Relaxed structures from a DFT study of MoO2Cl adsorbed on Mo/N-terminated β-Mo2N(001)

They can include metastable forms and reference structures, such as a clean host or a free molecule. Learned potentials proposed many of the starting structures, and made any amorphous part.

A slab (ClMo73N36O2), relaxed in rev-vdW-DF2 with the first 72 atoms held:
112
Lattice="12.0037 0 0 -3.0009 9.0027 0 0 0 27.5" pbc="T T F"
Mo 1.511 1.5 6
Mo 7.512 1.5 6
Mo -1.49 4.501 6
Mo 4.511 4.501 6
Mo 1.51 7.502 6
Mo 7.512 7.502 6
N 0.01 0 6.094
N 6.012 0 6.094
N 3.011 3.001 6.094
N 9.013 3.001 6.094
N 0.01 6.002 6.094
N 6.012 6.002 6.094
Mo 4.511 1.5 6.189
Mo 10.513 1.5 6.189
Mo 1.511 4.501 6.189
Mo 7.512 4.501 6.189
Mo -1.49 7.502 6.189
Mo 4.511 7.502 6.189
Mo 3.011 0 7.997
Mo 9.013 0 7.997
Mo 0.01 3.001 7.997
Mo 6.012 3.001 7.997
Mo 3.011 6.002 7.997
Mo 9.013 6.002 7.997
N 1.511 1.5 8.091
N 7.512 1.5 8.091
N -1.49 4.501 8.091
N 4.511 4.501 8.091
N 1.51 7.502 8.091
N 7.512 7.502 8.091
Mo 0.01 0 8.185
Mo 6.012 0 8.185
Mo 3.011 3.001 8.185
Mo 9.013 3.001 8.185
Mo 0.01 6.002 8.185
Mo 6.012 6.002 8.185
Mo 4.511 1.5 9.993
Mo 10.513 1.5 9.993
Mo 1.511 4.501 9.993
Mo 7.512 4.501 9.993
Mo -1.49 7.502 9.993
Mo 4.511 7.502 9.993
N 3.011 0 10.088
N 9.013 0 10.088
N 0.01 3.001 10.088
N 6.012 3.001 10.088
N 3.011 6.002 10.088
N 9.013 6.002 10.088
Mo 1.511 1.5 10.182
Mo 7.512 1.5 10.182
Mo -1.49 4.501 10.182
Mo 4.511 4.501 10.182
Mo 1.51 7.502 10.182
Mo 7.512 7.502 10.182
Mo 0.01 0 11.99
Mo 6.012 0 11.99
Mo 3.011 3.001 11.99
Mo 9.013 3.001 11.99
Mo 0.01 6.002 11.99
Mo 6.012 6.002 11.99
N 4.511 1.5 12.084
N 10.513 1.5 12.084
N 1.511 4.501 12.084
N 7.512 4.501 12.084
N -1.49 7.502 12.084
N 4.511 7.502 12.084
Mo 3.011 0 12.178
Mo 9.013 0 12.178
Mo 0.01 3.001 12.178
Mo 6.012 3.001 12.178
Mo 3.011 6.002 12.178
Mo 9.013 6.002 12.178
N 8.995 3.017 14.043
N 0.014 5.998 14.041
N -0.002 0.009 14.053
Mo 1.508 1.472 14.14
N 3.023 2.99 14.053
Mo -1.475 4.514 14.121
N 6.009 6.005 14.051
Mo 7.514 7.529 14.128
N 3.014 9 14.057
Mo 7.5 1.511 14.157
Mo 4.515 4.501 14.162
Mo 7.467 4.468 14.243
Mo -1.462 7.516 14.242
Mo 1.488 7.49 14.152
Mo 4.542 1.521 14.253
Mo 10.509 1.524 14.25
Mo 1.509 4.485 14.256
Mo 4.514 7.505 14.264
Mo 8.995 0.001 15.972
Mo 0.004 2.992 15.96
Mo 3.021 3.028 16.043
Mo 6.005 3.004 15.977
Mo 9.007 2.969 16.033
Mo 3.012 6.001 15.973
Mo 5.986 5.989 16.044
Mo -0.047 8.936 16.036
Mo 6.035 0.018 16.052
Mo 9.021 6.032 16.058
Mo -2.902 8.986 16.13
N -1.467 4.442 16.228
Mo 0 6.09 16.177
N 7.447 7.54 16.232
N 1.552 1.542 16.258
N 7.499 1.522 16.349
N 1.576 7.525 16.277
N 4.514 4.502 16.352
O 9.064 6.041 18.061
Mo -1.605 7.27 18.062
O -0.084 6.259 18.197
Cl 0.121 0.233 18.661

A slab (ClMo73N36O2), relaxed in rev-vdW-DF2 with the first 72 atoms held:
112
Lattice="12.0037 0 0 -3.0009 9.0027 0 0 0 27.5" pbc="T T F"
Mo 1.511 1.5 6
Mo 7.512 1.5 6
Mo -1.49 4.501 6
Mo 4.511 4.501 6
Mo 1.51 7.502 6
Mo 7.512 7.502 6
N 0.01 0 6.094
N 6.012 0 6.094
N 3.011 3.001 6.094
N 9.013 3.001 6.094
N 0.01 6.002 6.094
N 6.012 6.002 6.094
Mo 4.511 1.5 6.189
Mo 10.513 1.5 6.189
Mo 1.511 4.501 6.189
Mo 7.512 4.501 6.189
Mo -1.49 7.502 6.189
Mo 4.511 7.502 6.189
Mo 3.011 0 7.997
Mo 9.013 0 7.997
Mo 0.01 3.001 7.997
Mo 6.012 3.001 7.997
Mo 3.011 6.002 7.997
Mo 9.013 6.002 7.997
N 1.511 1.5 8.091
N 7.512 1.5 8.091
N -1.49 4.501 8.091
N 4.511 4.501 8.091
N 1.51 7.502 8.091
N 7.512 7.502 8.091
Mo 0.01 0 8.185
Mo 6.012 0 8.185
Mo 3.011 3.001 8.185
Mo 9.013 3.001 8.185
Mo 0.01 6.002 8.185
Mo 6.012 6.002 8.185
Mo 4.511 1.5 9.993
Mo 10.513 1.5 9.993
Mo 1.511 4.501 9.993
Mo 7.512 4.501 9.993
Mo -1.49 7.502 9.993
Mo 4.511 7.502 9.993
N 3.011 0 10.088
N 9.013 0 10.088
N 0.01 3.001 10.088
N 6.012 3.001 10.088
N 3.011 6.002 10.088
N 9.013 6.002 10.088
Mo 1.511 1.5 10.182
Mo 7.512 1.5 10.182
Mo -1.49 4.501 10.182
Mo 4.511 4.501 10.182
Mo 1.51 7.502 10.182
Mo 7.512 7.502 10.182
Mo 0.01 0 11.99
Mo 6.012 0 11.99
Mo 3.011 3.001 11.99
Mo 9.013 3.001 11.99
Mo 0.01 6.002 11.99
Mo 6.012 6.002 11.99
N 4.511 1.5 12.084
N 10.513 1.5 12.084
N 1.511 4.501 12.084
N 7.512 4.501 12.084
N -1.49 7.502 12.084
N 4.511 7.502 12.084
Mo 3.011 0 12.178
Mo 9.013 0 12.178
Mo 0.01 3.001 12.178
Mo 6.012 3.001 12.178
Mo 3.011 6.002 12.178
Mo 9.013 6.002 12.178
N 0.006 6.006 14.041
N 3.029 8.987 14.042
N -0.002 0.011 14.053
Mo 1.514 1.528 14.14
N 3.023 2.992 14.053
N 9.009 3.004 14.057
Mo 4.51 4.474 14.129
N 6.015 5.999 14.051
Mo 1.496 7.49 14.12
Mo 7.524 1.49 14.157
Mo -1.468 4.514 14.153
Mo 1.482 4.488 14.242
Mo 4.557 7.536 14.243
Mo 7.509 7.503 14.162
Mo 4.516 1.477 14.251
Mo 10.483 1.48 14.253
Mo 7.509 4.499 14.263
Mo -1.489 7.519 14.255
Mo 3.016 0.009 15.959
Mo 6.019 0.033 16.033
Mo 6.03 3.001 15.972
Mo 0.067 3.069 16.035
Mo 6.037 6.016 16.044
Mo 9.011 6.003 15.972
Mo 6.019 9 15.976
Mo 9.003 8.976 16.043
Mo 2.922 3.018 16.13
Mo 8.989 2.985 16.052
Mo 3.003 5.974 16.058
N 4.578 4.464 16.234
Mo 0.018 5.913 16.177
N 1.487 7.562 16.226
N 1.469 1.46 16.258
N 7.526 1.479 16.349
N 10.447 4.478 16.278
N 7.51 7.503 16.352
Mo 1.625 4.736 18.061
O 2.959 5.966 18.06
O 0.104 5.745 18.196
Cl 2.897 2.769 18.664

A slab (ClMo73N36O2), relaxed in rev-vdW-DF2 with the first 72 atoms held:
112
Lattice="12.0037 0 0 -3.0009 9.0027 0 0 0 27.5" pbc="T T F"
Mo 1.511 1.5 6
Mo 7.512 1.5 6
Mo -1.49 4.501 6
Mo 4.511 4.501 6
Mo 1.51 7.502 6
Mo 7.512 7.502 6
N 0.01 0 6.094
N 6.012 0 6.094
N 3.011 3.001 6.094
N 9.013 3.001 6.094
N 0.01 6.002 6.094
N 6.012 6.002 6.094
Mo 4.511 1.5 6.189
Mo 10.513 1.5 6.189
Mo 1.511 4.501 6.189
Mo 7.512 4.501 6.189
Mo -1.49 7.502 6.189
Mo 4.511 7.502 6.189
Mo 3.011 0 7.997
Mo 9.013 0 7.997
Mo 0.01 3.001 7.997
Mo 6.012 3.001 7.997
Mo 3.011 6.002 7.997
Mo 9.013 6.002 7.997
N 1.511 1.5 8.091
N 7.512 1.5 8.091
N -1.49 4.501 8.091
N 4.511 4.501 8.091
N 1.51 7.502 8.091
N 7.512 7.502 8.091
Mo 0.01 0 8.185
Mo 6.012 0 8.185
Mo 3.011 3.001 8.185
Mo 9.013 3.001 8.185
Mo 0.01 6.002 8.185
Mo 6.012 6.002 8.185
Mo 4.511 1.5 9.993
Mo 10.513 1.5 9.993
Mo 1.511 4.501 9.993
Mo 7.512 4.501 9.993
Mo -1.49 7.502 9.993
Mo 4.511 7.502 9.993
N 3.011 0 10.088
N 9.013 0 10.088
N 0.01 3.001 10.088
N 6.012 3.001 10.088
N 3.011 6.002 10.088
N 9.013 6.002 10.088
Mo 1.511 1.5 10.182
Mo 7.512 1.5 10.182
Mo -1.49 4.501 10.182
Mo 4.511 4.501 10.182
Mo 1.51 7.502 10.182
Mo 7.512 7.502 10.182
Mo 0.01 0 11.99
Mo 6.012 0 11.99
Mo 3.011 3.001 11.99
Mo 9.013 3.001 11.99
Mo 0.01 6.002 11.99
Mo 6.012 6.002 11.99
N 4.511 1.5 12.084
N 10.513 1.5 12.084
N 1.511 4.501 12.084
N 7.512 4.501 12.084
N -1.49 7.502 12.084
N 4.511 7.502 12.084
Mo 3.011 0 12.178
Mo 9.013 0 12.178
Mo 0.01 3.001 12.178
Mo 6.012 3.001 12.178
Mo 3.011 6.002 12.178
Mo 9.013 6.002 12.178
N 6.006 0.002 14.026
N 0.004 0.001 14.057
N 2.997 3.018 14.053
N 9.022 2.986 14.054
N 0.006 6.006 14.051
N 6.018 5.996 14.063
Mo 1.525 7.508 14.118
Mo 1.502 1.506 14.161
Mo 7.513 1.467 14.153
Mo -1.479 4.495 14.155
Mo 4.524 4.511 14.154
Mo 4.496 7.521 14.241
Mo 7.5 7.497 14.16
Mo 4.508 1.528 14.255
Mo 10.543 1.525 14.257
Mo 1.472 4.475 14.255
Mo 7.509 4.485 14.252
Mo -1.494 7.506 14.261
Mo 0.043 0.003 16.049
Mo 0.015 2.995 15.976
Mo 3.011 2.978 16.041
Mo 6.022 3.009 15.978
Mo 9.023 3.047 16.046
Mo -0.043 5.987 16.046
Mo 9.015 5.99 15.981
Mo -0.001 8.996 15.967
Mo 3.048 6.008 16.117
Mo 5.933 6.08 16.071
Mo 3.076 8.984 16.139
Mo 6.006 8.964 16.114
N 1.44 7.513 16.222
N 7.536 1.558 16.27
N 4.538 4.443 16.291
N 7.573 7.466 16.271
N 1.507 1.512 16.355
N -1.477 4.486 16.357
O 3.213 6.083 18.144
Mo 4.272 7.564 18.071
O 3.058 8.923 18.138
Cl 6.224 8.852 18.647

A slab (ClMo73N36O2), relaxed in rev-vdW-DF2 with the first 72 atoms held:
112
Lattice="12.0037 0 0 -3.0009 9.0027 0 0 0 27.5" pbc="T T F"
Mo 1.511 1.5 6
Mo 7.512 1.5 6
Mo -1.49 4.501 6
Mo 4.511 4.501 6
Mo 1.51 7.502 6
Mo 7.512 7.502 6
N 0.01 0 6.094
N 6.012 0 6.094
N 3.011 3.001 6.094
N 9.013 3.001 6.094
N 0.01 6.002 6.094
N 6.012 6.002 6.094
Mo 4.511 1.5 6.189
Mo 10.513 1.5 6.189
Mo 1.511 4.501 6.189
Mo 7.512 4.501 6.189
Mo -1.49 7.502 6.189
Mo 4.511 7.502 6.189
Mo 3.011 0 7.997
Mo 9.013 0 7.997
Mo 0.01 3.001 7.997
Mo 6.012 3.001 7.997
Mo 3.011 6.002 7.997
Mo 9.013 6.002 7.997
N 1.511 1.5 8.091
N 7.512 1.5 8.091
N -1.49 4.501 8.091
N 4.511 4.501 8.091
N 1.51 7.502 8.091
N 7.512 7.502 8.091
Mo 0.01 0 8.185
Mo 6.012 0 8.185
Mo 3.011 3.001 8.185
Mo 9.013 3.001 8.185
Mo 0.01 6.002 8.185
Mo 6.012 6.002 8.185
Mo 4.511 1.5 9.993
Mo 10.513 1.5 9.993
Mo 1.511 4.501 9.993
Mo 7.512 4.501 9.993
Mo -1.49 7.502 9.993
Mo 4.511 7.502 9.993
N 3.011 0 10.088
N 9.013 0 10.088
N 0.01 3.001 10.088
N 6.012 3.001 10.088
N 3.011 6.002 10.088
N 9.013 6.002 10.088
Mo 1.511 1.5 10.182
Mo 7.512 1.5 10.182
Mo -1.49 4.501 10.182
Mo 4.511 4.501 10.182
Mo 1.51 7.502 10.182
Mo 7.512 7.502 10.182
Mo 0.01 0 11.99
Mo 6.012 0 11.99
Mo 3.011 3.001 11.99
Mo 9.013 3.001 11.99
Mo 0.01 6.002 11.99
Mo 6.012 6.002 11.99
N 4.511 1.5 12.084
N 10.513 1.5 12.084
N 1.511 4.501 12.084
N 7.512 4.501 12.084
N -1.49 7.502 12.084
N 4.511 7.502 12.084
Mo 3.011 0 12.178
Mo 9.013 0 12.178
Mo 0.01 3.001 12.178
Mo 6.012 3.001 12.178
Mo 3.011 6.002 12.178
Mo 9.013 6.002 12.178
N 3.002 3 14.047
N 9.006 3 14.042
N 0.017 5.989 14.048
N -2.99 8.99 14.044
N 6.003 0 14.053
Mo 1.484 1.488 14.127
Mo 7.523 1.51 14.133
Mo 10.496 4.483 14.149
N 6.001 6.001 14.053
Mo 7.52 7.521 14.141
Mo 10.474 1.463 14.244
Mo 4.51 4.503 14.161
Mo 1.578 4.561 14.225
Mo 1.523 7.495 14.156
Mo 4.51 1.51 14.257
Mo 7.537 4.512 14.272
Mo -1.5 7.494 14.269
Mo 4.495 7.493 14.263
Mo 3.024 0.002 15.967
Mo 3.066 3.005 16.041
Mo 6.017 2.994 15.969
Mo 0.014 6.046 16.036
Mo 3.024 6.003 15.972
Mo 6.015 5.968 16.042
Mo 9.008 6.013 15.975
Mo 2.966 8.991 16.048
Mo 5.99 9.001 15.974
Mo 0.031 3.014 16.065
Mo 11.892 0.066 16.174
N 1.59 1.477 16.23
N 7.474 1.483 16.247
Mo 9.091 2.902 16.172
N 4.523 4.506 16.347
N -1.506 4.581 16.259
N 1.525 7.482 16.349
N 7.469 7.485 16.265
Mo 10.916 1.897 18.077
O 11.544 0.193 18.215
O 9.211 2.522 18.212
Cl 0.579 3.531 18.541

A slab (ClMo73N36O2), relaxed in rev-vdW-DF2 with the first 72 atoms held:
112
Lattice="12.0037 0 0 -3.0009 9.0027 0 0 0 27.5" pbc="T T F"
Mo 1.511 1.5 6
Mo 7.512 1.5 6
Mo -1.49 4.501 6
Mo 4.511 4.501 6
Mo 1.51 7.502 6
Mo 7.512 7.502 6
N 0.01 0 6.094
N 6.012 0 6.094
N 3.011 3.001 6.094
N 9.013 3.001 6.094
N 0.01 6.002 6.094
N 6.012 6.002 6.094
Mo 4.511 1.5 6.189
Mo 10.513 1.5 6.189
Mo 1.511 4.501 6.189
Mo 7.512 4.501 6.189
Mo -1.49 7.502 6.189
Mo 4.511 7.502 6.189
Mo 3.011 0 7.997
Mo 9.013 0 7.997
Mo 0.01 3.001 7.997
Mo 6.012 3.001 7.997
Mo 3.011 6.002 7.997
Mo 9.013 6.002 7.997
N 1.511 1.5 8.091
N 7.512 1.5 8.091
N -1.49 4.501 8.091
N 4.511 4.501 8.091
N 1.51 7.502 8.091
N 7.512 7.502 8.091
Mo 0.01 0 8.185
Mo 6.012 0 8.185
Mo 3.011 3.001 8.185
Mo 9.013 3.001 8.185
Mo 0.01 6.002 8.185
Mo 6.012 6.002 8.185
Mo 4.511 1.5 9.993
Mo 10.513 1.5 9.993
Mo 1.511 4.501 9.993
Mo 7.512 4.501 9.993
Mo -1.49 7.502 9.993
Mo 4.511 7.502 9.993
N 3.011 0 10.088
N 9.013 0 10.088
N 0.01 3.001 10.088
N 6.012 3.001 10.088
N 3.011 6.002 10.088
N 9.013 6.002 10.088
Mo 1.511 1.5 10.182
Mo 7.512 1.5 10.182
Mo -1.49 4.501 10.182
Mo 4.511 4.501 10.182
Mo 1.51 7.502 10.182
Mo 7.512 7.502 10.182
Mo 0.01 0 11.99
Mo 6.012 0 11.99
Mo 3.011 3.001 11.99
Mo 9.013 3.001 11.99
Mo 0.01 6.002 11.99
Mo 6.012 6.002 11.99
N 4.511 1.5 12.084
N 10.513 1.5 12.084
N 1.511 4.501 12.084
N 7.512 4.501 12.084
N -1.49 7.502 12.084
N 4.511 7.502 12.084
Mo 3.011 0 12.178
Mo 9.013 0 12.178
Mo 0.01 3.001 12.178
Mo 6.012 3.001 12.178
Mo 3.011 6.002 12.178
Mo 9.013 6.002 12.178
N 0.006 0.005 14.03
N 0.013 5.995 14.032
Mo 1.479 1.509 14.106
N 3.015 2.998 14.053
N 9.007 3 14.06
N 6.008 6.002 14.058
Mo 1.512 7.472 14.094
Mo 7.525 7.522 14.148
N 3.012 9 14.052
Mo 7.51 1.5 14.168
Mo 4.574 1.557 14.233
Mo -1.477 4.519 14.153
Mo 4.519 4.492 14.162
Mo -1.527 7.468 14.247
Mo 10.535 1.5 14.273
Mo 1.488 4.499 14.273
Mo 7.51 4.503 14.268
Mo 4.506 7.498 14.26
Mo 6.049 0.033 16.048
Mo 0.009 3.004 15.974
Mo 3.041 3.037 16.045
Mo 6.017 2.995 15.977
Mo 9.022 2.974 16.049
Mo 3.018 6.009 15.967
Mo 8.972 5.972 15.964
Mo -0.012 8.977 16.033
Mo 6.007 8.989 15.973
Mo 5.975 5.998 16.052
N 1.506 1.587 16.231
Mo -0.082 6.072 16.16
N 1.596 7.492 16.213
Mo -2.911 8.921 16.159
N 10.483 4.496 16.287
N 7.488 7.492 16.274
N 7.53 1.513 16.354
N 4.536 4.492 16.353
O -2.627 8.593 18.148
O -0.389 6.362 18.151
Mo -0.854 8.133 18.166
Cl 3.373 0.363 19.653
